Relaxed surfaces of Mn3Si2P6O25 (R-3)

Miller indices refer to the conventional cell with roughly a = 8.0 Å, c = 24.6 Å. A slab's termination, or an adsorbate's site, needn't be the most stable one. Unless it was free, the lattice is the bulk crystal's, which may come from another functional.

A (0001) slab with CH3 added as an adsorbate (CH3Mn12O100P24Si8, net moment 1 μB), relaxed in r2SCAN+U with the first 45 atoms held:
148
Lattice="7.9725 0 0 0 13.8087 0 0 0 31.087" pbc="T T F"
Mn 7.957 0.038 6.195
O 0.723 1.736 6.802
O 1.096 12.356 6.774
O 6.112 13.62 6.778
O 5.093 5.743 6.884
O 2.487 6.641 7.013
O 4.501 8.081 7.038
O 5.026 3.5 8.005
O 6.462 9.4 7.974
O 1 10.251 8.039
O 4.352 0.912 8.096
O 2.511 2.776 8.135
O 0.469 7.7 8.096
P 1.083 2.123 8.213
P 5.25 5.053 8.234
P 1.233 11.802 8.169
P 5.58 13.732 8.185
P 5.026 8.808 8.276
P 1.734 6.815 8.354
Si 4.001 2.4 8.637
Si 7.935 9.152 8.609
O 4.097 9.952 8.631
O 0.08 3.135 8.734
O 6.659 5.297 8.748
O 2.618 12.093 8.7
O 5.167 12.359 8.673
O 1.302 5.433 8.777
O 0.136 12.281 9.147
O 6.548 0.624 9.168
O 1.235 0.921 9.173
O 4.177 5.429 9.269
O 2.578 7.573 9.374
O 5.28 7.847 9.451
Mn 3.978 11.455 9.789
Mn 7.965 4.6 9.866
O 4.06 2.406 10.223
O 7.917 9.203 10.195
Mn 7.958 13.804 10.255
Mn 4.012 6.892 10.432
O 6.687 3.733 10.935
O 2.732 10.55 10.895
O 5.388 10.81 10.871
O 3.854 12.983 10.894
O 1.383 3.912 10.962
O 7.854 6.151 10.953
O 7.768 1.478 11.396
O 6.757 12.892 11.373
O 1.373 13.207 11.374
O 2.799 5.948 11.463
O 5.366 6.26 11.51
O 3.804 8.332 11.582
Si 4 2.297 11.806
Si 7.944 9.207 11.783
P 6.193 11.602 11.919
P 2.772 13.35 11.923
P 6.953 2.613 11.964
P 2.219 4.669 12.005
P 6.78 6.478 12.001
P 2.944 9.502 11.996
O 3.086 1.045 12.286
O 1.484 9.017 12.347
O 7.354 10.615 12.337
O 5.511 2.119 12.38
O 3.355 3.657 12.421
O 7.03 7.991 12.363
O 7.653 3.078 13.226
O 5.439 11.961 13.186
O 2.816 12.554 13.218
O 1.481 5.074 13.265
O 6.85 5.673 13.281
O 3.591 10.001 13.272
Mn 0.005 4.599 14.296
Mn 3.978 11.513 14.285
O 1.15 3.541 15.309
O 6.497 4.114 15.327
O 5.148 10.471 15.349
O 4.332 13.029 15.315
O 0.324 6.121 15.361
O 2.52 11.042 15.375
O 6.472 0.166 16.169
O 0.936 1.219 16.191
O 4.622 5.526 16.173
O 2.474 7.084 16.181
O 0.615 12.401 16.211
O 4.896 8.153 16.252
P 1.217 2.722 16.58
P 5.767 4.524 16.593
P 1.035 6.591 16.614
P 5.198 9.657 16.631
P 1.77 11.414 16.64
P 5.022 13.502 16.582
Si 0.01 0.001 16.741
Si 3.985 6.905 16.755
O 4.204 0.857 17.077
O 2.634 2.91 17.073
O 5.203 3.247 17.163
O 0.221 7.729 17.183
O 6.597 9.797 17.185
O 1.205 10.131 17.201
O 0.15 3.057 17.631
O 6.614 5.299 17.613
O 1.313 5.48 17.646
O 4.112 10.007 17.665
O 2.586 12.205 17.679
O 5.254 12.427 17.656
Mn 3.974 2.325 18.207
O 7.961 0.018 18.327
O 3.932 6.834 18.339
Mn 0.01 9.214 18.313
Mn 0.034 4.61 18.71
Mn 3.989 11.543 18.76
O 2.675 1.378 19.182
O 5.36 1.668 19.341
O 3.792 3.812 19.313
O 6.735 8.293 19.404
O 1.413 8.588 19.417
O 7.816 10.742 19.42
O 6.711 3.791 19.795
O 7.898 6.083 19.842
Si 0.002 0.036 19.909
O 1.322 3.924 19.859
Si 3.973 6.827 19.923
O 2.787 10.665 19.88
O 5.33 10.895 19.868
O 3.874 13.054 19.898
P 2.896 0.336 20.291
P 6.301 2.424 20.267
P 2.732 4.176 20.38
O 5.46 6.438 20.437
P 6.891 7.088 20.357
P 2.392 9.294 20.382
P 6.711 11.222 20.387
O 7.558 1.505 20.458
O 3.627 8.317 20.468
O 6.906 12.78 20.488
O 1.47 13.492 20.49
O 2.942 5.745 20.558
O 3.347 0.973 21.597
O 5.672 2.559 21.671
O 2.931 3.519 21.717
O 7.243 7.475 21.775
O 1.872 9.41 21.797
O 6.864 10.695 21.794
Mn 0.011 9.194 22.319
H 5.818 4.475 22.442
C 6.207 3.479 22.646
H 7.296 3.484 22.615
H 5.855 3.125 23.609

A (0001) slab with CH3 added as an adsorbate (CH3Mn12O100P24Si8, net moment 1 μB), relaxed in r2SCAN+U with the first 45 atoms held:
148
Lattice="7.9725 0 0 0 13.8087 0 0 0 31.087" pbc="T T F"
Mn 7.957 0.038 6.195
O 0.723 1.736 6.802
O 1.096 12.356 6.774
O 6.112 13.62 6.778
O 5.093 5.743 6.884
O 2.487 6.641 7.013
O 4.501 8.081 7.038
O 5.026 3.5 8.005
O 6.462 9.4 7.974
O 1 10.251 8.039
O 4.352 0.912 8.096
O 2.511 2.776 8.135
O 0.469 7.7 8.096
P 1.083 2.123 8.213
P 5.25 5.053 8.234
P 1.233 11.802 8.169
P 5.58 13.732 8.185
P 5.026 8.808 8.276
P 1.734 6.815 8.354
Si 4.001 2.4 8.637
Si 7.935 9.152 8.609
O 4.097 9.952 8.631
O 0.08 3.135 8.734
O 6.659 5.297 8.748
O 2.618 12.093 8.7
O 5.167 12.359 8.673
O 1.302 5.433 8.777
O 0.136 12.281 9.147
O 6.548 0.624 9.168
O 1.235 0.921 9.173
O 4.177 5.429 9.269
O 2.578 7.573 9.374
O 5.28 7.847 9.451
Mn 3.978 11.455 9.789
Mn 7.965 4.6 9.866
O 4.06 2.406 10.223
O 7.917 9.203 10.195
Mn 7.958 13.804 10.255
Mn 4.012 6.892 10.432
O 6.687 3.733 10.935
O 2.732 10.55 10.895
O 5.388 10.81 10.871
O 3.854 12.983 10.894
O 1.383 3.912 10.962
O 7.854 6.151 10.953
O 7.769 1.478 11.396
O 6.756 12.893 11.373
O 1.373 13.206 11.374
O 2.799 5.948 11.464
O 5.366 6.26 11.51
O 3.804 8.332 11.582
Si 4 2.297 11.806
Si 7.943 9.207 11.783
P 6.193 11.602 11.919
P 2.772 13.349 11.924
P 6.953 2.614 11.964
P 2.219 4.669 12.005
P 6.78 6.479 12.001
P 2.944 9.502 11.996
O 3.086 1.045 12.287
O 1.483 9.016 12.347
O 7.355 10.616 12.336
O 5.511 2.119 12.38
O 3.355 3.657 12.421
O 7.029 7.992 12.362
O 7.652 3.08 13.226
O 5.438 11.958 13.187
O 2.816 12.552 13.218
O 1.481 5.074 13.265
O 6.85 5.675 13.281
O 3.588 9.999 13.274
Mn 0.003 4.6 14.295
Mn 3.977 11.511 14.286
O 1.144 3.539 15.307
O 6.497 4.117 15.326
O 4.332 13.026 15.313
O 0.326 6.123 15.362
O 5.148 10.469 15.351
O 2.521 11.042 15.379
O 6.472 0.166 16.164
O 0.937 1.219 16.196
O 4.624 5.532 16.171
O 2.472 7.088 16.186
O 0.615 12.402 16.211
O 4.894 8.156 16.264
P 1.215 2.724 16.58
P 5.767 4.528 16.592
P 1.033 6.595 16.616
P 5.195 9.661 16.638
P 1.769 11.416 16.643
P 5.021 13.505 16.578
Si 0.007 0.002 16.742
Si 3.983 6.906 16.759
O 4.202 0.865 17.059
O 2.634 2.917 17.066
O 5.203 3.252 17.161
O 0.218 7.733 17.182
O 6.593 9.803 17.194
O 1.203 10.134 17.206
O 0.149 3.059 17.632
O 6.614 5.302 17.613
O 1.31 5.484 17.649
O 4.108 10.015 17.668
O 2.583 12.209 17.683
O 5.249 12.437 17.659
Mn 3.972 2.325 18.198
O 7.951 0.016 18.327
O 3.926 6.824 18.344
Mn 0.008 9.215 18.317
Mn 0.031 4.612 18.711
Mn 3.985 11.551 18.765
O 2.669 1.376 19.162
O 5.359 1.666 19.331
O 3.79 3.81 19.309
O 6.732 8.292 19.403
O 1.412 8.587 19.418
O 7.816 10.739 19.43
O 6.704 3.791 19.793
O 7.898 6.084 19.845
Si 7.968 0.035 19.91
O 1.317 3.922 19.863
Si 3.972 6.82 19.928
O 2.787 10.663 19.883
O 5.328 10.896 19.867
O 3.868 13.061 19.911
P 2.889 0.349 20.285
P 6.295 2.423 20.262
P 2.73 4.167 20.377
O 5.46 6.436 20.44
P 6.89 7.089 20.359
P 2.391 9.291 20.384
P 6.707 11.219 20.393
O 7.551 1.505 20.459
O 3.625 8.312 20.468
O 6.904 12.777 20.494
O 1.465 13.499 20.488
O 2.946 5.734 20.569
O 3.324 1.016 21.582
O 5.655 2.55 21.661
O 2.931 3.498 21.712
O 7.24 7.477 21.776
O 1.872 9.406 21.798
O 6.854 10.691 21.799
Mn 0.01 9.196 22.328
H 5.846 4.493 22.352
C 6.14 3.487 22.644
H 7.225 3.414 22.733
H 5.657 3.209 23.575

A (0001) slab with CH3 added as an adsorbate (CH3Mn12O100P24Si8, net moment 1 μB), relaxed in r2SCAN+U with the first 45 atoms held:
148
Lattice="7.9725 0 0 0 13.8087 0 0 0 31.087" pbc="T T F"
Mn 7.957 0.038 6.195
O 0.723 1.736 6.802
O 1.096 12.356 6.774
O 6.112 13.62 6.778
O 5.093 5.743 6.884
O 2.487 6.641 7.013
O 4.501 8.081 7.038
O 5.026 3.5 8.005
O 6.462 9.4 7.974
O 1 10.251 8.039
O 4.352 0.912 8.096
O 2.511 2.776 8.135
O 0.469 7.7 8.096
P 1.083 2.123 8.213
P 5.25 5.053 8.234
P 1.233 11.802 8.169
P 5.58 13.732 8.185
P 5.026 8.808 8.276
P 1.734 6.815 8.354
Si 4.001 2.4 8.637
Si 7.935 9.152 8.609
O 4.097 9.952 8.631
O 0.08 3.135 8.734
O 6.659 5.297 8.748
O 2.618 12.093 8.7
O 5.167 12.359 8.673
O 1.302 5.433 8.777
O 0.136 12.281 9.147
O 6.548 0.624 9.168
O 1.235 0.921 9.173
O 4.177 5.429 9.269
O 2.578 7.573 9.374
O 5.28 7.847 9.451
Mn 3.978 11.455 9.789
Mn 7.965 4.6 9.866
O 4.06 2.406 10.223
O 7.917 9.203 10.195
Mn 7.958 13.804 10.255
Mn 4.012 6.892 10.432
O 6.687 3.733 10.935
O 2.732 10.55 10.895
O 5.388 10.81 10.871
O 3.854 12.983 10.894
O 1.383 3.912 10.962
O 7.854 6.151 10.953
O 7.769 1.478 11.396
O 6.756 12.893 11.374
O 1.373 13.206 11.374
O 2.799 5.948 11.463
O 5.366 6.26 11.51
O 3.804 8.333 11.582
Si 4 2.297 11.806
Si 7.943 9.207 11.783
P 6.193 11.602 11.919
P 2.772 13.349 11.924
P 6.953 2.613 11.963
P 2.219 4.669 12.005
P 6.78 6.479 12.001
P 2.944 9.502 11.996
O 3.086 1.045 12.287
O 1.483 9.016 12.347
O 7.355 10.616 12.336
O 5.511 2.119 12.38
O 3.355 3.657 12.422
O 7.029 7.992 12.362
O 7.652 3.079 13.226
O 5.438 11.958 13.187
O 2.816 12.553 13.218
O 1.481 5.074 13.265
O 6.849 5.674 13.28
O 3.588 9.999 13.274
Mn 0.004 4.6 14.295
Mn 3.977 11.511 14.287
O 1.146 3.54 15.307
O 6.496 4.118 15.325
O 4.334 13.024 15.314
O 0.323 6.123 15.36
O 5.147 10.468 15.352
O 2.52 11.045 15.38
O 6.471 0.165 16.169
O 0.935 1.219 16.192
O 4.622 5.531 16.17
O 2.471 7.088 16.184
O 0.613 12.4 16.218
O 4.893 8.155 16.264
P 1.214 2.723 16.579
P 5.766 4.527 16.591
P 1.033 6.593 16.615
P 5.195 9.66 16.638
P 1.769 11.415 16.645
P 5.02 13.502 16.581
Si 0.008 0.002 16.745
Si 3.981 6.905 16.759
O 4.2 0.86 17.064
O 2.631 2.914 17.07
O 5.199 3.249 17.156
O 0.217 7.73 17.183
O 6.594 9.801 17.193
O 1.205 10.131 17.205
O 0.146 3.057 17.629
O 6.612 5.3 17.613
O 1.31 5.481 17.645
O 4.109 10.013 17.67
O 2.583 12.207 17.685
O 5.25 12.434 17.662
Mn 3.973 2.324 18.199
O 7.955 0.023 18.33
O 3.923 6.825 18.343
Mn 0.009 9.214 18.317
Mn 0.031 4.61 18.709
Mn 3.986 11.547 18.767
O 2.672 1.375 19.168
O 5.365 1.667 19.326
O 3.792 3.808 19.309
O 6.733 8.292 19.405
O 1.413 8.585 19.417
O 7.816 10.74 19.426
O 6.708 3.791 19.796
O 7.898 6.083 19.842
Si 7.969 0.037 19.913
O 1.32 3.918 19.855
Si 3.97 6.817 19.927
O 2.788 10.661 19.886
O 5.329 10.894 19.869
O 3.869 13.057 19.914
P 2.89 0.345 20.288
P 6.296 2.423 20.263
P 2.73 4.165 20.376
O 5.46 6.432 20.436
P 6.889 7.086 20.357
P 2.392 9.288 20.386
P 6.709 11.22 20.392
O 7.55 1.504 20.468
O 3.626 8.309 20.47
O 6.903 12.778 20.492
O 1.465 13.497 20.491
O 2.944 5.732 20.568
O 3.324 1.008 21.587
O 5.637 2.551 21.653
O 2.927 3.493 21.709
O 7.237 7.471 21.776
O 1.87 9.402 21.798
O 6.861 10.693 21.797
H 6.125 4.474 22.28
Mn 0.007 9.19 22.327
C 6.101 3.459 22.67
H 7.092 3.16 23.011
H 5.377 3.382 23.474
